Relaxed structures from a DFT study of Si on Ga's site at the threading mixed (a+c) dislocation in GaN (P63mc)

They can include metastable forms and reference structures, such as a clean host or a free molecule. Learned potentials proposed many of the starting structures, and made any amorphous part.

The defect in the dipole's cell (Ga335N336Si, charge +1), relaxed in r2SCAN:
672
Lattice="19.2073 -19.3712 2.4399 18.9034 19.3712 -3.2153 0 0 10.3674" pbc="T T T"
N 16.936 12.007 -1.876
N 21.704 9.214 -1.78
N 20.161 11.985 -1.763
N 23.331 11.993 -1.798
N 15.492 14.861 -1.842
N 18.744 14.766 -1.67
Ga 13.659 10.172 -1.577
N 21.925 14.76 -1.641
Ga 28.036 7.448 -1.506
Ga 26.445 10.162 -1.375
N 20.641 17.537 -1.428
N 17.472 17.589 -1.422
Ga 16.882 10.12 -1.289
Ga 15.316 12.95 -1.337
Ga 24.908 7.423 -1.201
Ga 20.109 10.131 -1.155
Ga 23.295 10.157 -1.183
Ga 24.935 12.914 -1.19
Ga 26.616 4.714 -1.121
Ga 18.542 7.351 -1.148
Ga 21.754 7.386 -1.088
Ga 18.569 12.894 -1.134
Ga 21.772 12.904 -1.094
Ga 17.235 15.714 -0.985
Ga 20.335 4.612 -0.914
Ga 23.51 4.644 -0.936
Ga 20.381 15.673 -0.937
Ga 28.59 2.089 -0.777
Ga 25.463 1.907 -0.686
Ga 19.118 18.465 -0.698
Ga 35.361 1.021 -0.599
Ga 32.187 1.296 -0.583
Ga 19.145 1.821 -0.623
Ga 22.305 1.863 -0.628
Ga 30.303 -0.515 -0.442
N 32.567 4.789 -0.369
Ga 21.059 -0.928 -0.292
Ga 24.217 -0.891 -0.316
Ga 27.351 -0.816 -0.328
N 7.08 4.639 -0.285
Ga 12.853 0.536 -0.129
Ga 34.17 3.801 -0.097
N 10.353 4.574 -0.121
N 8.859 7.394 -0.074
Ga 26.17 -3.638 0.028
Ga 9.885 0.839 0.027
Ga 6.737 0.91 0.037
Ga 3.575 0.92 0.054
N 10.517 10.207 0.077
Ga 29.399 -3.566 0.17
N 12.116 7.327 0.204
Ga 16.79 -3.8 0.316
Ga 5.447 3.695 0.262
Ga 8.656 3.662 0.325
N 29.546 4.803 0.272
N 13.712 4.411 0.391
Ga 7.209 6.466 0.447
N 27.973 7.471 0.434
N 13.713 10.195 0.397
Ga 11.927 3.573 0.55
Ga 31.205 -6.293 0.634
Ga 10.427 6.411 0.627
N 15.324 7.289 0.578
N 26.399 10.183 0.57
N 15.371 12.981 0.631
N 12.199 -4.773 0.72
Ga 31.185 4.11 0.722
N 24.887 7.416 0.745
N 16.91 10.126 0.677
Ga 15.393 -6.586 0.831
N 26.592 4.687 0.821
N 18.562 7.332 0.816
Ga 12.076 9.205 0.843
N 20.109 10.135 0.802
N 23.273 10.166 0.767
N 18.567 12.921 0.826
N 24.889 12.946 0.759
N 10.637 -7.438 0.88
N 17.13 4.506 0.923
Ga 29.599 6.613 0.887
N 21.757 7.373 0.866
N 21.745 12.928 0.86
N 20.365 4.58 1.046
N 23.526 4.618 1.016
Ga 13.67 6.287 1.004
Ga 13.68 12.07 1.032
N 17.147 15.734 0.967
N 20.327 15.706 1.019
N 33.544 -1.555 1.095
Ga 28.012 9.276 1.059
N 7.545 -7.389 1.231
Ga 13.841 -4.065 1.181
N 28.659 2.011 1.173
Ga 15.268 9.177 1.173
Ga 12.27 -6.584 1.33
N 9.222 -4.667 1.261
N 19.176 1.777 1.337
N 22.343 1.829 1.33
N 25.51 1.867 1.274
Ga 26.496 6.533 1.317
Ga 24.873 9.249 1.339
Ga 16.93 11.976 1.337
N 19.057 18.499 1.253
N 35.384 1.074 1.357
N 32.251 1.351 1.356
N 16.018 1.632 1.351
Ga 28.188 3.838 1.416
Ga 16.948 6.4 1.397
Ga 18.505 9.198 1.396
Ga 23.336 11.991 1.436
Ga 15.497 14.772 1.447
Ga 10.686 -9.239 1.497
N 6.158 -4.609 1.49
Ga 33.505 -3.38 1.482
N 30.31 -0.524 1.471
Ga 20.187 6.449 1.545
Ga 23.368 6.477 1.519
Ga 21.712 9.223 1.45
Ga 20.155 11.974 1.463
N 11.204 -1.987 1.559
N 24.256 -0.93 1.64
N 27.395 -0.865 1.622
Ga 15.617 3.503 1.588
Ga 18.719 14.741 1.571
Ga 21.908 14.744 1.592
N 8.06 -1.851 1.679
N 14.768 -1.367 1.703
N 17.91 -1.062 1.723
N 21.091 -0.969 1.665
Ga 18.814 3.65 1.743
Ga 25.137 3.728 1.688
Ga 9.159 -6.505 1.775
Ga 10.828 -3.824 1.844
N 4.901 -1.833 1.757
Ga 35.229 -0.776 1.812
N 12.837 0.566 1.8
Ga 21.999 3.695 1.771
N 34.143 3.88 1.835
Ga 17.46 17.541 1.812
Ga 20.618 17.513 1.803
N 23.038 -3.714 1.947
N 19.876 -3.753 2.021
N 26.251 -3.674 1.994
Ga 32.109 -0.534 1.96
N 3.601 0.944 2.008
N 6.761 0.939 1.991
N 9.901 0.881 1.978
Ga 27.171 1.027 1.999
N 23.072 -14.724 2.124
Ga 7.766 -3.71 2.129
N 29.551 -3.571 2.142
Ga 17.677 0.825 2.104
Ga 20.814 0.907 2.081
Ga 23.979 0.947 2.052
Ga 30.375 1.539 2.063
N 19.906 -14.715 2.198
N 24.828 -11.97 2.247
N 21.622 -6.487 2.188
N 24.814 -6.458 2.166
Ga 14.658 0.574 2.247
Ga 33.86 2.036 2.159
N 5.472 3.72 2.219
N 21.631 -11.978 2.271
N 23.268 -9.224 2.257
N 26.484 -9.198 2.308
N 28.052 -6.394 2.307
N 16.771 -3.885 2.253
Ga 4.635 -3.693 2.25
N 8.688 3.698 2.288
N 16.784 -14.652 2.398
N 18.474 -11.965 2.437
N 20.091 -9.246 2.359
N 18.471 -6.539 2.372
Ga 19.561 -1.886 2.44
Ga 22.724 -1.842 2.387
Ga 25.892 -1.792 2.386
Ga 29.071 -1.678 2.361
Ga 12.883 -1.406 2.403
Ga 9.71 -1.005 2.381
Ga 6.528 -0.931 2.448
N 7.231 6.486 2.407
Ga 19.62 -18.445 2.537
Ga 16.396 -2.037 2.531
Ga 3.362 -0.921 2.491
N 11.963 3.595 2.509
N 31.058 3.747 2.532
N 16.934 -9.255 2.62
N 31.328 -6.262 2.624
N 10.463 6.429 2.594
Ga 21.482 -15.679 2.73
Ga 21.493 -4.623 2.69
Ga 24.672 -4.585 2.67
Ga 11.568 1.697 2.71
Ga 8.391 1.816 2.721
Ga 2.062 1.855 2.741
Ga 5.222 1.851 2.711
N 15.332 -11.933 2.757
Ga 23.234 -7.371 2.84
N 15.335 -6.56 2.769
Ga 27.946 -4.495 2.785
N 29.541 6.536 2.826
N 12.114 9.197 2.815
Ga 18.346 -15.658 2.851
Ga 20.065 -12.911 2.946
Ga 23.224 -12.906 2.852
Ga 21.695 -10.151 2.937
Ga 24.871 -10.127 2.904
Ga 20.086 -7.409 2.95
Ga 26.436 -7.329 2.887
Ga 18.388 -4.684 2.857
Ga 7.103 4.612 2.937
Ga 32.666 4.688 2.884
Ga 28.079 -10.117 3.021
N 13.782 -9.239 3.011
N 13.723 -3.78 2.998
N 13.733 6.298 2.982
N 27.964 9.242 3
N 13.703 12.076 3.016
Ga 18.55 -10.157 3.12
Ga 29.672 -7.271 3.096
Ga 10.361 4.529 3.092
Ga 8.849 7.374 3.141
N 15.298 9.177 3.146
Ga 16.939 -12.875 3.186
N 12.198 -11.893 3.204
Ga 16.964 -7.437 3.234
N 12.208 -6.528 3.27
Ga 15.315 -4.72 3.326
Ga 31.323 -4.396 3.26
N 33.164 -3.504 3.303
N 26.444 6.483 3.261
N 24.845 9.23 3.286
Ga 10.483 10.185 3.282
N 16.945 11.993 3.304
Ga 15.41 -10.137 3.449
N 10.63 -9.207 3.438
N 28.096 3.735 3.357
N 16.974 6.381 3.363
Ga 12.077 7.295 3.413
N 18.518 9.195 3.357
N 21.704 9.214 3.404
N 20.162 11.986 3.421
N 23.331 11.994 3.386
N 15.479 14.833 3.384
N 15.54 3.519 3.522
Ga 29.691 4.747 3.52
N 20.176 6.425 3.502
N 23.335 6.443 3.47
N 18.719 14.771 3.531
N 21.916 14.762 3.546
Ga 13.828 -12.791 3.601
N 25.073 3.671 3.635
Ga 13.755 4.415 3.629
Ga 13.666 10.165 3.605
Ga 13.835 -7.443 3.668
N 9.098 -6.464 3.718
N 35.14 -0.791 3.745
N 18.768 3.619 3.701
N 21.949 3.651 3.725
Ga 28.035 7.449 3.678
N 10.732 -3.74 3.78
Ga 15.29 7.29 3.789
Ga 26.444 10.162 3.81
N 20.634 17.535 3.758
N 17.464 17.568 3.765
Ga 12.26 -10.103 3.87
N 32.106 -0.561 3.878
Ga 16.887 10.114 3.897
Ga 15.332 12.935 3.856
Ga 12.347 -4.728 3.966
N 20.761 0.857 4.034
N 23.918 0.891 4.008
N 27.105 0.962 3.961
N 30.308 1.36 4
Ga 18.544 7.348 4.037
Ga 24.908 7.423 3.983
Ga 20.11 10.131 4.029
Ga 23.294 10.157 4.001
Ga 18.567 12.895 4.049
Ga 24.934 12.914 3.994
Ga 10.703 -7.415 4.124
N 7.697 -3.66 4.075
N 17.628 0.786 4.053
N 33.85 2.099 4.107
Ga 17.083 4.554 4.136
Ga 26.617 4.714 4.065
Ga 21.754 7.386 4.096
Ga 21.77 12.905 4.09
N 4.578 -3.653 4.202
N 14.621 0.547 4.181
Ga 23.511 4.643 4.249
Ga 17.142 15.695 4.191
Ga 20.358 15.671 4.247
N 22.678 -1.893 4.342
N 25.85 -1.851 4.343
N 29.003 -1.777 4.324
Ga 33.505 -1.689 4.298
N 12.828 -1.329 4.339
N 9.649 -0.953 4.341
Ga 20.336 4.611 4.27
N 19.512 -1.94 4.395
N 3.303 -0.881 4.444
N 6.466 -0.885 4.404
Ga 28.597 2.086 4.41
N 19.642 -18.411 4.494
Ga 7.571 -7.386 4.472
Ga 9.252 -4.692 4.505
N 16.394 -2.115 4.482
Ga 25.47 1.904 4.498
Ga 19.098 18.454 4.484
N 21.449 -4.663 4.642
N 24.653 -4.619 4.63
Ga 35.359 1.002 4.593
Ga 32.215 1.274 4.615
Ga 15.992 1.707 4.574
Ga 19.147 1.82 4.561
Ga 22.309 1.862 4.556
N 21.498 -15.655 4.683
Ga 6.152 -4.624 4.727
Ga 30.324 -0.513 4.725
N 11.504 1.781 4.668
N 2.006 1.892 4.693
N 5.173 1.89 4.665
N 8.349 1.864 4.677
N 18.35 -15.623 4.8
N 23.232 -12.89 4.806
N 23.218 -7.386 4.795
N 18.315 -4.74 4.802
N 27.947 -4.542 4.773
Ga 11.152 -2.073 4.793
N 32.566 4.785 4.818
N 20.056 -12.894 4.895
N 21.681 -10.148 4.888
N 24.878 -10.123 4.862
N 20.043 -7.428 4.897
N 26.445 -7.344 4.851
Ga 8.03 -1.885 4.906
Ga 14.739 -1.286 4.94
Ga 17.889 -1 4.945
Ga 21.066 -0.929 4.891
Ga 24.23 -0.893 4.868
Ga 27.38 -0.824 4.86
N 7.081 4.638 4.898
N 28.104 -10.116 4.986
Ga 4.875 -1.855 4.987
N 16.908 -12.853 5.127
N 18.515 -10.157 5.064
N 29.711 -7.292 5.073
Ga 12.854 0.536 5.055
Ga 34.174 3.8 5.086
N 10.353 4.573 5.063
N 8.859 7.39 5.107
N 16.897 -7.469 5.177
N 31.306 -4.395 5.219
Ga 23.015 -3.679 5.173
Ga 26.224 -3.636 5.206
Ga 9.886 0.839 5.211
Ga 3.578 0.92 5.238
Ga 6.738 0.91 5.221
Ga 18.125 -17.475 5.268
N 15.2 -4.811 5.263
Ga 19.864 -3.712 5.253
N 10.515 10.201 5.253
Ga 19.964 -14.743 5.435
Ga 23.112 -14.748 5.354
N 15.352 -10.159 5.39
Ga 21.622 -6.461 5.42
Ga 24.798 -6.434 5.393
Ga 29.522 -3.575 5.438
Ga 5.448 3.695 5.446
N 12.115 7.326 5.387
N 13.756 -12.845 5.541
Ga 21.663 -11.986 5.504
Ga 24.838 -11.978 5.473
Ga 23.274 -9.214 5.487
Ga 26.469 -9.196 5.53
Ga 28.017 -6.389 5.521
Ga 16.793 -3.8 5.499
Ga 8.656 3.661 5.509
N 29.548 4.797 5.46
Ga 16.862 -14.693 5.64
Ga 20.118 -9.235 5.596
N 13.761 -7.478 5.608
Ga 18.493 -6.509 5.612
N 13.712 4.411 5.574
Ga 7.208 6.464 5.63
N 27.974 7.469 5.618
N 13.703 10.197 5.58
Ga 18.526 -11.979 5.676
Ga 11.928 3.572 5.733
N 12.197 -10.136 5.809
Ga 31.255 -6.298 5.844
Ga 10.426 6.409 5.811
N 15.322 7.291 5.763
N 26.399 10.183 5.754
N 15.357 12.965 5.822
Ga 16.98 -9.264 5.861
N 12.199 -4.773 5.904
Ga 31.185 4.096 5.907
N 24.889 7.415 5.929
N 16.907 10.128 5.863
N 24.887 12.946 5.943
Ga 15.395 -11.968 5.999
Ga 15.394 -6.586 6.014
N 26.596 4.682 6.007
N 18.562 7.333 6
Ga 12.071 9.201 6.029
N 20.107 10.138 5.986
N 23.272 10.167 5.951
N 18.557 12.92 6.009
N 21.74 12.929 6.044
N 10.637 -7.437 6.064
N 17.13 4.507 6.107
Ga 29.599 6.609 6.071
N 21.757 7.374 6.05
N 33.499 -1.707 6.249
N 20.366 4.58 6.23
N 23.528 4.616 6.2
Ga 13.67 6.287 6.188
Ga 28.011 9.275 6.243
Ga 13.679 12.062 6.228
N 17.058 15.731 6.15
N 20.299 15.704 6.203
Ga 13.838 -9.267 6.255
Ga 33.037 -3.61 6.349
Ga 12.265 -11.929 6.447
N 7.544 -7.388 6.415
N 9.221 -4.667 6.445
Ga 13.842 -4.064 6.364
N 28.664 1.994 6.361
Ga 15.266 9.179 6.357
N 19.042 18.495 6.437
Ga 12.27 -6.584 6.514
N 35.365 1.022 6.547
N 16.018 1.632 6.535
N 19.177 1.777 6.521
N 22.345 1.828 6.514
N 25.515 1.86 6.458
Ga 26.497 6.529 6.5
Ga 24.873 9.248 6.522
Ga 16.921 11.983 6.524
Ga 15.327 14.807 6.532
N 30.32 -0.57 6.648
N 32.253 1.304 6.552
Ga 28.192 3.826 6.602
Ga 16.948 6.401 6.58
Ga 18.503 9.2 6.579
Ga 21.711 9.225 6.634
Ga 20.149 11.978 6.646
Ga 23.333 11.992 6.619
Ga 10.685 -9.238 6.681
N 6.155 -4.609 6.675
N 11.204 -1.987 6.743
Ga 20.187 6.449 6.729
Ga 23.368 6.476 6.703
Ga 18.668 14.744 6.734
N 21.094 -0.969 6.849
N 24.263 -0.934 6.824
N 27.415 -0.89 6.814
Ga 15.616 3.504 6.771
Ga 21.891 14.746 6.772
N 8.059 -1.852 6.863
N 4.898 -1.834 6.942
N 14.769 -1.367 6.887
N 17.911 -1.061 6.906
Ga 35.152 -0.865 6.947
Ga 18.815 3.65 6.927
Ga 25.139 3.723 6.871
Ga 9.158 -6.505 6.959
Ga 10.827 -3.824 7.028
N 12.837 0.566 6.984
Ga 22 3.694 6.954
N 34.144 3.862 7.018
Ga 17.441 17.533 6.981
Ga 20.607 17.512 6.982
N 23.046 -3.715 7.129
Ga 32.132 -0.615 7.104
N 18.061 -17.444 7.218
N 19.879 -3.752 7.204
N 26.277 -3.685 7.17
N 3.598 0.942 7.193
N 6.76 0.938 7.175
N 9.901 0.88 7.162
Ga 23.98 0.944 7.235
Ga 27.174 1.012 7.183
Ga 30.377 1.481 7.235
N 23.073 -14.724 7.308
N 24.813 -6.461 7.35
Ga 7.764 -3.71 7.313
Ga 17.677 0.826 7.287
Ga 20.815 0.907 7.264
Ga 33.857 2.013 7.338
N 19.907 -14.714 7.383
N 24.826 -11.972 7.43
N 23.267 -9.225 7.441
N 21.622 -6.487 7.371
N 16.772 -3.885 7.436
Ga 4.629 -3.693 7.435
Ga 14.658 0.574 7.431
N 5.47 3.718 7.403
N 21.631 -11.978 7.455
N 20.091 -9.245 7.543
N 26.481 -9.205 7.491
N 28.043 -6.419 7.486
N 29.668 -3.686 7.459
N 8.687 3.696 7.471
N 16.787 -14.65 7.582
N 18.474 -11.964 7.62
N 18.471 -6.538 7.555
Ga 19.562 -1.886 7.623
Ga 22.726 -1.843 7.57
Ga 25.897 -1.802 7.569
Ga 29.096 -1.702 7.569
Ga 12.883 -1.406 7.587
Ga 9.709 -1.005 7.565
Ga 6.525 -0.932 7.632
N 7.227 6.481 7.59
Ga 19.624 -18.443 7.724
Ga 16.396 -2.037 7.715
Ga 3.355 -0.923 7.674
N 11.963 3.594 7.692
N 31.067 3.742 7.719
N 16.933 -9.255 7.803
N 31.28 -6.234 7.834
N 10.462 6.427 7.778
Ga 21.482 -15.679 7.914
N 15.332 -11.934 7.941
Ga 21.496 -4.623 7.873
Ga 24.677 -4.588 7.85
Ga 11.568 1.696 7.893
Ga 5.219 1.849 7.895
Ga 8.39 1.815 7.905
Ga 2.056 1.85 7.924
Ga 18.347 -15.66 8.037
Ga 23.223 -12.907 8.036
Ga 23.232 -7.372 8.025
N 15.335 -6.56 7.953
Ga 18.39 -4.683 8.041
Ga 27.93 -4.537 7.991
N 29.542 6.535 8.009
N 12.109 9.195 8.001
Ga 20.064 -12.911 8.13
Ga 21.694 -10.151 8.121
Ga 24.868 -10.131 8.089
Ga 20.086 -7.408 8.134
Ga 26.425 -7.341 8.074
Ga 7.101 4.609 8.121
Ga 32.67 4.684 8.063
Ga 28.075 -10.124 8.204
N 13.781 -9.24 8.195
N 13.723 -3.78 8.182
N 32.818 -3.79 8.246
N 13.733 6.298 8.165
N 27.964 9.241 8.184
N 13.687 12.087 8.195
Ga 18.55 -10.157 8.304
Ga 29.64 -7.297 8.298
Ga 10.361 4.527 8.276
Ga 8.844 7.367 8.326
N 15.294 9.182 8.329
Ga 16.939 -12.875 8.37
N 12.197 -11.895 8.388
Ga 16.964 -7.437 8.418
Si 31.221 -4.527 8.433
N 26.444 6.483 8.444
N 12.208 -6.528 8.453
Ga 15.315 -4.72 8.509
N 28.097 3.735 8.54
N 16.973 6.383 8.546
N 18.514 9.2 8.541
N 24.845 9.23 8.469
Ga 10.468 10.169 8.472
Ga 15.409 -10.138 8.633
N 10.63 -9.208 8.622
Ga 12.077 7.294 8.597
N 15.54 3.52 8.705
Ga 29.695 4.744 8.7
N 20.175 6.427 8.686
N 23.334 6.444 8.653
Ga 13.827 -12.793 8.785
N 25.071 3.672 8.818
Ga 13.755 4.416 8.812
Ga 13.835 -7.443 8.852
N 9.098 -6.464 8.902
N 35.128 -0.792 8.908
N 18.767 3.62 8.885
N 21.947 3.652 8.908
N 10.731 -3.74 8.963
N 32.071 -0.569 9.045
Ga 15.288 7.292 8.972
Ga 12.259 -10.104 9.053
Ga 12.346 -4.728 9.15
N 27.095 0.964 9.142
N 17.626 0.786 9.237
N 20.758 0.858 9.217
N 23.912 0.892 9.191
N 30.292 1.345 9.172
Ga 10.702 -7.416 9.308
N 7.694 -3.661 9.259
N 33.84 2.095 9.288
Ga 17.082 4.555 9.32
N 4.568 -3.653 9.386
N 14.62 0.547 9.364
N 22.667 -1.893 9.524
N 25.828 -1.853 9.522
N 28.97 -1.769 9.502
N 12.827 -1.329 9.523
N 9.647 -0.953 9.524
N 19.508 -1.94 9.578
Ga 33.509 -1.545 9.553
N 3.296 -0.883 9.628
N 6.463 -0.885 9.587
N 19.637 -18.42 9.678
Ga 7.57 -7.386 9.656
Ga 9.25 -4.691 9.689
N 16.392 -2.115 9.666
N 21.435 -4.665 9.824
N 24.616 -4.624 9.808
Ga 15.991 1.708 9.758
N 5.172 1.89 9.849
N 21.495 -15.66 9.867
Ga 6.147 -4.624 9.909
N 27.827 -4.56 9.94
N 11.503 1.782 9.851
N 2.002 1.89 9.877
N 8.348 1.864 9.861
N 18.344 -15.639 9.985
N 23.229 -12.893 9.99
N 24.872 -10.129 10.046
N 23.209 -7.391 9.979
N 26.426 -7.356 10.036
N 18.31 -4.741 9.986
Ga 11.151 -2.073 9.976
N 20.053 -12.9 10.079
N 21.678 -10.152 10.072
N 20.039 -7.43 10.081
N 30.966 -4.56 10.121
Ga 8.028 -1.885 10.089
Ga 14.737 -1.285 10.124
Ga 17.886 -0.999 10.128
N 18.513 -10.16 10.248
N 28.093 -10.131 10.168
Ga 4.869 -1.856 10.169
N 16.907 -12.86 10.311
N 29.666 -7.339 10.261
Ga 18.107 -17.5 10.441
N 16.896 -7.47 10.36
N 15.198 -4.812 10.447
Ga 19.856 -3.712 10.437
Ga 22.996 -3.68 10.357
Ga 23.109 -14.751 10.537
Ga 19.958 -14.751 10.617
N 15.353 -10.16 10.574
Ga 21.616 -6.463 10.604
Ga 24.787 -6.436 10.576
N 13.758 -12.847 10.724
Ga 21.66 -11.989 10.688
Ga 24.836 -11.982 10.657
Ga 23.27 -9.218 10.671
Ga 26.464 -9.203 10.714
Ga 27.994 -6.391 10.707
Ga 16.86 -14.702 10.822
Ga 20.116 -9.237 10.78
N 13.76 -7.479 10.792
Ga 18.491 -6.51 10.796
Ga 18.525 -11.983 10.86
N 12.198 -10.138 10.993
Ga 16.98 -9.265 11.045
Ga 15.396 -11.97 11.182
Ga 13.838 -9.268 11.438
Ga 12.267 -11.931 11.63
N 18.06 -17.444 12.395
